Relaxed surfaces of BaO (Fm-3m)

Miller indices refer to the conventional cell with roughly a = 5.6 Å. A slab's termination, or an adsorbate's site, needn't be the most stable one. Unless it was free, the lattice is the bulk crystal's, which may come from another functional.

A (100) slab with H2O added as an adsorbate (Ba6H2O7), relaxed in r2SCAN with the first 8 atoms held:
15
Lattice="3.9202 3.9202 0 -3.9202 3.9202 0 0 0 21.344" pbc="T T F"
Ba 0 0 6.686
Ba 0 3.92 6.686
O -1.96 1.96 6.78
O 1.96 1.96 6.78
O 0 0 9.422
Ba -1.96 1.96 9.422
Ba 1.96 1.96 9.422
O 0 3.92 9.422
O -1.908 1.963 12.098
O 1.931 1.962 12.102
Ba -0.004 4.043 12.177
Ba -0.004 7.718 12.179
H 0.898 1.961 13.405
H -0.738 1.961 13.518
O 0.106 1.961 14.052

A (100) slab with H2O added as an adsorbate (Ba6H2O7), relaxed in r2SCAN with the first 8 atoms held:
15
Lattice="3.9202 3.9202 0 -3.9202 3.9202 0 0 0 21.344" pbc="T T F"
Ba 0 0 6.686
Ba 0 3.92 6.686
O -1.96 1.96 6.78
O 1.96 1.96 6.78
O 0 0 9.422
Ba -1.96 1.96 9.422
Ba 1.96 1.96 9.422
O 0 3.92 9.422
O -2.043 5.685 12.021
O -1.78 1.94 12.08
Ba -0.041 4.002 12.315
Ba 0.019 7.81 12.294
H 1.793 5.876 13.021
O 0.668 5.91 14.131
H 0.735 5.91 15.087
